Relaxed structures: amorphous Si70Al18B12 oxynitride with 21% N

A learned potential made each cell by melting and quenching, and DFT then relaxed it at 0 K.

A cell of the glass, with its volume free (Al7B4N13O49Si26), relaxed in r2SCAN+rVV10:
99
Lattice="11.0438 0 0 0 11.0438 0 0 0 11.0438" pbc="T T T"
O 1.127 8.362 0.012
Al 0.769 1.755 0.168
O 8.297 2.117 0.18
O 8.625 9.363 0.178
O 2.109 0.483 0.402
O 1.707 3.246 0.46
O 7.65 4.808 0.561
O 3.296 7.684 0.643
Al 0.912 4.931 0.659
O 5.756 6.666 0.819
Al 5.233 0.717 0.895
Si 4.886 8.037 0.921
B 2.179 8.449 0.869
O 10.328 4.527 0.966
O 6.54 10.698 0.951
B 2.705 3.647 1.311
Si 7.965 10.189 1.443
O 10.818 1.631 1.547
O 3.872 3.029 1.541
Si 6.724 5.643 1.592
Si 7.883 2.061 1.727
O 6.16 2.141 1.802
O 2.332 4.855 1.847
Si 2.588 0.003 1.946
O 4.088 0.446 2.134
N 2.229 9.309 2.074
N 8.465 0.57 2.248
O 5.794 4.635 2.471
N 4.913 8.723 2.496
Si 5.102 3.207 2.624
O 7.722 6.415 2.586
Si 10.118 0.743 2.668
O 7.647 9.12 2.67
O 10.421 10.207 2.709
O 8.419 3.139 2.843
O 0.392 6.131 3.05
O 1.61 0.539 3.094
Si 3.405 8.485 3.242
Al 2.044 5.634 3.397
Al 0.891 9.901 3.402
O 3.124 6.934 3.46
Si 7.938 7.689 3.531
Al 6.066 9.332 3.789
O 9.452 7.701 3.978
O 10.183 1.629 4.123
O 4.619 2.918 4.117
Si 10.881 7.051 4.242
O 0.919 8.29 4.273
Si 8.913 2.684 4.367
O 2.021 4.48 4.644
O 6.823 7.975 4.628
N 3.086 9.374 4.658
O 7.625 1.851 4.885
N 5.593 10.742 4.881
O 0.849 10.337 5.176
O 9.342 3.962 5.306
B 1.684 9.089 5.328
N 3.151 0.998 5.541
Al 1.345 0.888 5.562
Si 4.107 2.381 5.638
Si 3.995 10.523 5.56
Si 6.554 0.896 5.67
N 10.934 6.374 5.789
Si 2.033 4.464 6.252
O 5.509 1.955 6.358
Si 10.221 4.89 6.364
O 3.303 3.48 6.542
N 1.637 8.54 6.659
O 7.45 0.114 6.754
O 0.51 4.003 6.76
O 2.225 5.9 6.991
Si 1 7.016 6.988
O 0.597 1.31 7.052
O 3.893 9.888 7.122
O 9.325 5.5 7.609
Si 2.564 9.26 7.894
Si 7.805 0.153 8.303
N 0.203 7.171 8.52
Si 0.927 1.026 8.584
O 8.124 1.684 8.703
Si 9.618 6.678 8.739
O 9.148 10.324 8.702
O 8.48 7.858 8.81
N 1.912 10.568 8.823
O 2.692 8.006 8.969
N 6.798 10.173 9.278
O 2.244 1.827 9.358
Si 8.269 9.258 9.604
N 10.758 1.498 9.732
O 9.283 3.796 9.705
Si 9.188 2.189 9.819
Si 1.408 7.328 9.764
Si 2.96 0.415 9.878
B 5.571 10.094 10.031
N 4.582 0.189 10.258
O 9.491 6.231 10.29
O 1.53 5.878 10.436
O 5.314 8.878 10.645
Si 9.153 4.814 10.96

A cell of the glass, with its volume free (Al6B5N13O49Si26), relaxed in r2SCAN+rVV10:
99
Lattice="10.8111 0 0 0 10.8111 0 0 0 10.8111" pbc="T T T"
O 4.55 1.618 0.032
O 10 4.85 0.087
Al 0.158 10.197 0.087
O 2.921 4.137 0.182
N 4.317 8.37 0.298
O 4.665 5.717 0.43
O 6.461 9.693 0.362
Al 7.86 10.664 0.435
Si 8.481 5.228 0.461
O 0.195 0.974 0.73
B 4.146 4.478 0.674
Si 2.643 8.29 0.736
O 1.571 9.43 0.668
O 9.309 9.411 0.702
O 6.678 2.213 0.809
B 5.323 2.462 0.792
O 4.872 3.584 1.431
N 8.307 6.674 1.372
O 7.735 4.392 1.768
Si 9.095 8.136 1.782
O 9.234 2.557 1.905
O 7.764 0.585 2.137
Si 10.538 1.607 2.086
Si 7.642 2.554 2.075
O 10.595 7.717 2.249
N 2.457 7.677 2.397
O 0.793 2.601 2.737
Si 7.913 5.725 2.802
B 3.316 6.817 2.955
O 10.103 0.374 3.14
N 8.238 8.895 3.059
Si 8.639 10.561 3.244
Si 0.961 7.49 3.326
O 6.842 2.777 3.448
O 9.222 5.425 3.664
O 6.711 6.18 3.689
N 3.867 5.963 3.796
N 1.07 5.946 4.089
Si 1.052 2.839 4.311
O 2.476 3.606 4.35
N 5.46 8.705 4.354
Si 7.15 8.934 4.433
Al 5.366 6.8 4.548
O 0.7 8.524 4.552
Si 2.557 5.185 4.698
O 7.918 10.521 4.745
Si 10.406 5.33 4.757
O 3.066 10.445 4.767
O 0.952 1.379 4.954
Si 6.566 2.582 5.029
O 10.74 3.774 5.049
Si 4.155 9.328 5.336
O 5.921 1.076 5.454
O 8.007 2.35 5.737
O 5.348 3.416 5.689
O 7.681 8.127 5.723
Si 2.027 0.491 5.761
N 3.092 8.084 5.82
O 9.863 6.178 6.025
Si 1.493 8.567 6.001
Al 7.665 0.71 6.278
O 2.754 5.319 6.277
O 5.267 6.568 6.276
Al 4.607 1.936 6.416
O 2.942 1.578 6.468
N 1.061 10.123 6.622
O 4.668 9.87 6.756
Al 3.498 6.71 6.976
O 1.043 7.44 7.144
Si 7.842 8.678 7.282
Si 10.3 6.998 7.366
O 9.507 0.725 7.544
N 9.552 8.597 7.536
N 7.174 10.221 7.494
O 6.704 5.003 7.698
Si 10.514 10.116 7.718
Si 5.932 6.425 7.77
Si 5.538 10.48 7.967
N 5.111 1.299 8.085
O 7.047 7.546 8.153
O 7.668 2.597 8.43
O 10.11 5.871 8.536
N 4.442 6.609 8.607
Si 9.031 1.774 8.82
Si 6.862 3.925 8.876
O 2.971 2.785 9.034
O 10.068 3.022 8.996
O 0.205 10.182 9.208
Si 4.465 2.191 9.311
O 1.34 4.466 9.305
O 5.066 9.692 9.281
O 5.395 3.558 9.428
Si 10.567 4.537 9.384
B 2.407 3.778 9.781
O 7.588 4.808 10.031
O 8.659 0.844 10.075
Si 4.032 6.866 10.228
O 2.401 6.995 10.53
B 5.312 9.308 10.571

A cell of the glass, with its volume free (Al7B4N13O49Si26), relaxed in r2SCAN+rVV10:
99
Lattice="11.0333 0 0 0 11.0333 0 0 0 11.0333" pbc="T T T"
Al 10.229 7.4 0.127
Si 5.302 2.621 0.298
N 2.148 4.028 0.271
O 8.399 7.009 0.349
Si 3.386 8.831 0.504
Al 2.824 0.776 0.674
O 6.244 1.353 0.67
N 8.495 2.895 0.714
Si 7.859 1.274 0.764
O 2.139 7.834 0.863
O 4.662 7.946 0.947
O 3.262 10.232 1.206
O 10.142 4.62 1.279
B 8.918 3.976 1.535
N 4.856 3.641 1.699
Si 2.959 3.463 1.778
N 10.761 8.048 1.752
O 8.243 0.287 1.973
Al 7.826 6.412 2.004
N 2.691 1.809 2.133
Si 1.301 7.669 2.23
N 6.072 6.091 2.277
Si 5.15 7.445 2.381
N 8.062 4.573 2.568
Si 6.104 4.468 2.748
O 1.318 6.149 2.793
O 6.148 8.629 2.914
Si 9.772 8.369 3.029
N 1.776 3.815 3.187
O 6.598 1.996 3.365
B 1.004 4.988 3.445
N 8.782 7.147 3.42
O 3.849 7.343 3.365
Al 7.519 0.565 3.53
O 0.336 1.132 3.46
Si 1.73 2.039 3.461
O 1.703 8.7 3.46
O 9.97 9.779 3.744
Al 9.076 5.424 4.064
B 5.678 2.533 4.201
Si 3.142 8.571 4.202
O 4.189 9.82 4.171
Si 5.763 9.311 4.34
Si 10.445 0.186 4.361
N 5.8 4.013 4.43
O 10.919 5.04 4.406
O 8.991 1.013 4.556
O 6.826 10.448 4.604
O 4.707 1.745 4.709
O 2.349 1.589 4.898
B 3.58 1.772 5.446
O 5.666 8.079 5.434
O 8.129 5.135 5.478
O 10.131 2.95 5.806
Si 6.874 4.182 5.819
O 3.032 8.158 5.763
Si 8.868 2.023 5.939
O 7.412 2.629 5.913
O 10.96 10.963 5.867
Al 0.127 4.276 6.128
O 1.762 3.799 6.454
Si 4.453 7.716 6.459
O 3.664 1.995 6.803
O 4.206 6.161 6.888
O 8.975 1.06 7.207
Si 10.2 0.025 7.319
O 6.378 4.38 7.393
Si 2.708 3.083 7.499
O 10.774 5.144 7.568
O 9.482 9.68 7.663
O 4.844 8.536 7.786
O 0.021 7.681 7.987
Si 3.569 5.736 8.34
O 0.192 0.521 8.432
Si 0.445 6.219 8.503
O 2.043 6.241 8.459
N 3.55 4.077 8.615
Si 9.819 8.479 8.643
O 8.555 7.459 8.722
O 1.957 2.359 8.864
Si 6.87 4.153 8.948
O 8.294 3.367 8.952
Si 4.851 8.089 9.335
O 4.417 6.524 9.464
Si 0.678 1.503 9.611
O 7.057 5.601 9.637
Si 7.54 7.08 9.905
O 6.36 8.175 9.946
N 10.729 2.821 10.03
Si 2.987 3.237 10.025
O 5.943 3.417 10.043
O 3.688 9.017 9.961
Si 9.069 2.553 10.138
O 11.016 6.002 10.157
O 10.196 8.8 10.161
O 8.552 0.977 10.308
N 3.871 1.992 10.704
O 1.349 0.69 10.78
Al 0.301 4.305 11.032

A cell of the glass, with its volume free (Al6B5N13O49Si26), relaxed in r2SCAN+rVV10:
99
Lattice="10.8583 0 0 0 10.8583 0 0 0 10.8583" pbc="T T T"
O 2.612 0.06 0.043
O 8.777 6.863 0.181
O 6.649 5.409 0.33
Si 7.169 6.978 0.305
O 0.021 8.52 0.309
Si 5.591 8.751 0.303
O 8.561 3.384 0.617
B 3.19 9.773 0.621
O 5.896 10.333 0.601
Si 10.089 7.293 1.035
N 0.439 6.084 1.078
O 7.76 1.079 1.539
N 6.446 7.899 1.537
Si 2.074 0.52 1.557
Si 6.27 0.456 1.802
O 0.482 0.55 1.812
O 5.213 1.677 1.787
Si 8.133 2.584 1.944
O 2.568 1.981 2.035
O 2.475 4.664 2.014
N 2.966 9.954 2.062
Si 1.652 6.042 2.292
O 2.582 7.354 2.437
O 9.491 7.844 2.437
B 5.416 2.845 2.477
N 6.737 3.417 2.499
Si 2.808 3.335 2.883
O 8.769 5.009 2.913
O 4.417 3.457 3.143
Al 10.355 0.752 3.189
O 9.382 2.48 3.151
Si 3.123 8.688 3.21
Al 6.094 7.702 3.278
O 9.095 10.44 3.288
O 6.255 10.748 3.332
Si 7.152 4.809 3.428
O 6.204 6.024 3.586
Si 9.179 8.879 3.608
O 4.618 8.433 3.716
O 0.989 5.887 3.765
Si 9.277 4 4.116
N 1.915 3.311 4.33
O 7.698 8.356 4.339
O 2.197 9.067 4.513
O 0.712 0.414 4.587
O 10.422 8.769 4.628
Si 6.039 0.347 4.875
N 7.767 4.148 4.888
Si 1.172 4.767 4.916
O 6.1 1.978 5.119
O 10.492 4.199 5.067
Si 0.841 9.613 5.154
Al 1.491 1.928 5.449
O 4.596 10.81 5.417
Si 7.17 2.961 5.865
N 7.232 10.501 5.913
Si 7.4 8.815 5.976
O 8.426 1.983 6.194
O 4.665 5.834 6.234
O 1.731 5.399 6.266
O 2.952 1.862 6.548
O 6.04 8.136 6.474
O 0.337 2.056 6.67
O 8.761 8.513 6.794
N 0.698 9.47 6.828
Al 4.037 0.474 6.928
Si 8.042 0.651 7.047
Al 3.202 5.568 7.187
O 9.198 5.017 7.287
Si 5.316 6.875 7.288
N 6.676 3.602 7.37
B 3.542 2.725 7.495
Si 9.956 9.358 7.529
N 9.474 0.128 7.699
Si 7.675 4.969 7.798
O 3.268 10.126 7.79
O 3.336 3.936 7.882
O 6.712 6.229 7.919
Si 10.686 1.375 8.028
O 4.63 1.894 8.034
O 6.972 1.06 8.238
Si 1.735 9.93 8.172
N 3.907 7.01 8.304
Si 6.163 2.437 8.498
O 1.028 0.468 8.691
Al 10.021 4.329 8.734
O 10.151 2.604 8.916
O 10.1 8.699 8.991
N 1.653 8.658 9.295
O 8.239 4.591 9.352
O 0.315 5.282 9.58
Si 3.044 7.654 9.649
B 0.32 8.607 9.838
O 6.274 3.017 10.01
O 6.462 7.942 9.993
O 2.307 6.351 10.364
Si 7.366 4.084 10.622
B 1.028 5.858 10.57
N 3.92 8.688 10.794

A cell of the glass, with its volume free (Al7B4N13O49Si26), relaxed in r2SCAN+rVV10:
99
Lattice="10.7754 0 0 0 10.7754 0 0 0 10.7754" pbc="T T T"
O 5.628 3.43 0.135
O 4.76 6.314 0.301
Al 4.05 0.024 0.633
B 1.727 1.761 0.571
Si 7.03 4.073 0.738
Si 7.98 6.724 0.655
O 2.428 7.281 0.675
O 2.127 0.443 0.849
O 7.975 8.297 1.025
Si 2.141 4.349 1.068
O 9.483 6.308 1.129
Si 7.244 1.233 1.309
O 2.327 2.739 1.327
O 7.059 5.557 1.412
O 5.586 1.063 1.549
Si 3.731 6.674 1.479
O 0.751 4.897 1.621
N 7.573 2.854 1.819
O 5.905 9.301 2.102
N 8.126 0.079 2.215
N 3.316 5.105 2.175
Si 7.508 9.233 2.205
Si 10.283 5.608 2.354
N 1.131 9.073 2.387
Si 1.94 10.503 2.394
N 3.685 10.518 2.594
O 4.045 7.644 2.744
B 4.084 4.214 2.827
O 9.41 4.44 3.024
Al 4.711 1.347 3.067
Si 4.613 9.126 3.051
B 9.043 0.553 3.271
O 1.316 0.915 3.271
Si 8.466 3.165 3.253
O 9.405 1.848 3.387
N 4.782 3.235 3.369
Si 0.879 8.11 3.635
O 7.879 8.479 3.571
N 10.725 6.681 3.696
O 9.477 10.465 4.236
B 1.574 1.156 4.62
N 5.691 1.216 4.591
O 4.983 9.29 4.612
N 7.529 3.392 4.698
Si 5.817 2.973 4.802
Si 8.509 9.297 4.82
O 1.475 2.394 5.044
O 1.46 8.361 5.095
O 8.66 5.71 5.281
Si 9.914 6.708 5.288
O 2.071 0.1 5.375
Si 5.759 10.488 5.397
O 9.491 8.268 5.506
O 7.289 9.937 5.633
Si 8.553 4.19 5.928
O 10.063 3.663 6.138
N 5.105 3.773 6.115
Si 1.88 9.513 6.216
O 3.903 6.323 6.324
Al 0.951 3.123 6.517
Si 3.793 4.769 6.712
O 10.715 6.5 6.7
O 2.315 4.212 6.843
O 3.194 9.016 6.937
O 5.194 10.749 6.881
O 0.657 9.672 7.274
Al 4.134 7.669 7.419
N 7.797 4.193 7.475
Al 6.254 1.027 7.613
O 8.327 7.263 7.634
Al 6.026 4.02 7.682
O 7.9 0.786 7.802
O 0.869 1.898 7.781
O 5.768 7.832 8.019
Si 9.829 6.775 8.052
O 4.589 4.874 8.325
O 5.806 2.436 8.509
Si 7.222 7.87 8.671
Si 8.814 4.118 8.847
Si 0.239 9.456 8.827
O 9.849 5.374 8.871
O 3.252 7.242 9.004
O 10.353 7.981 8.992
Si 10.753 1.654 9.065
O 9.538 2.707 9.083
Si 8.267 0.1 9.222
O 7.648 9.366 9.187
N 10.021 0.052 9.304
Al 3.839 5.67 9.714
O 1.584 9.29 9.728
O 7.433 6.817 9.917
O 4.339 1.156 10.119
Si 5.692 1.994 10.105
O 7.904 4.22 10.181
Si 2.775 8.315 10.201
N 7.218 1.055 10.376
O 0.824 2.042 10.419
O 2.556 4.696 10.352
O 3.989 9.225 10.72

A cell of the glass, with its volume free (Al7B4N13O49Si26), relaxed in r2SCAN+rVV10:
99
Lattice="10.6172 0 0 0 10.6172 0 0 0 10.6172" pbc="T T T"
O 10.233 8.333 0.078
O 3.768 2.784 0.201
O 9.61 4.956 0.233
O 8.634 1.352 0.308
O 1.706 6.887 0.598
Si 0.334 4.249 0.819
O 4.056 5.27 0.844
O 1.918 9.465 0.883
N 5.455 0.023 0.992
Al 1.543 0.503 1.18
O 7.086 4.362 1.187
O 0.081 2.735 1.262
Si 5.665 8.964 1.281
Si 4.009 3.816 1.478
Si 9.526 1.577 1.642
O 8.729 6.946 1.737
O 4.376 8.281 1.933
N 10.541 0.249 2.116
Al 4.742 1.151 2.139
B 1.455 6.747 2.136
O 6.861 8.377 2.162
O 2.876 0.964 2.294
N 5.204 2.931 2.324
N 0.668 5.281 2.277
B 8.151 8.102 2.296
Si 6.943 3.356 2.418
N 8.408 2.417 2.601
O 2.799 3.759 2.605
O 0.427 7.75 2.725
O 2.605 6.763 2.857
Al 9.831 6.354 3.006
O 8.886 8.905 3.114
Si 10.44 9.424 3.113
Si 3.551 7.992 3.27
Si 1.581 4.303 3.505
O 2.645 9.297 3.654
Si 3.182 0.209 3.773
O 4.76 0.443 3.759
O 4.784 5.263 3.903
O 0.788 3.022 4.102
N 6.834 3.492 4.155
Al 5.036 3.58 4.201
Si 8.159 2.498 4.304
O 9.095 5.769 4.42
O 4.432 7.726 4.584
O 8.206 0.914 4.666
O 1.784 5.278 4.785
N 0.048 9.804 4.779
O 2.319 0.84 4.956
Si 5.154 6.343 5.015
O 6.74 6.644 5.165
O 9.172 3.228 5.318
Si 9.345 0.142 5.482
O 3.989 3.016 5.459
Si 0.086 2.845 5.596
Si 8.093 5.942 5.707
Si 1.172 0.088 5.805
B 1.156 5.243 6.015
N 10.571 1.247 6.158
O 4.541 5.795 6.43
O 0.723 4.03 6.536
O 8.436 9.886 6.486
O 0.931 6.436 6.629
O 4.402 0.64 6.692
O 7.619 4.742 6.724
O 8.931 6.926 6.682
Si 4.411 2.277 6.81
O 5.966 2.657 7.095
N 1.965 10.154 7.279
Si 10.316 7.072 7.502
N 10.526 8.795 7.701
Si 6.866 3.793 7.798
Si 3.334 0.396 7.896
Si 4.852 5.962 7.998
B 1.256 9.166 8.046
Si 9.051 9.629 7.957
O 5.88 7.219 8.065
N 3.188 2.187 8.163
O 9.126 0.496 8.627
O 5.75 4.719 8.597
O 3.484 6.049 8.826
O 8.09 8.613 8.758
O 10.264 6.369 8.928
N 7.865 3.164 9.046
O 1.865 8.512 9.097
O 6.62 0.708 9.224
Si 6.861 7.693 9.243
O 4.098 10.377 9.165
Si 8.066 1.475 9.419
Si 2.584 2.544 9.736
O 7.679 6.385 9.913
Si 5.538 10.355 9.938
N 5.947 8.675 10.242
O 1.652 1.362 10.252
O 1.659 4.19 10.333
Al 7.879 4.56 10.305
Al 2.817 5.719 10.352
Al 9.406 6.808 10.408
Si 1.212 8.401 10.579
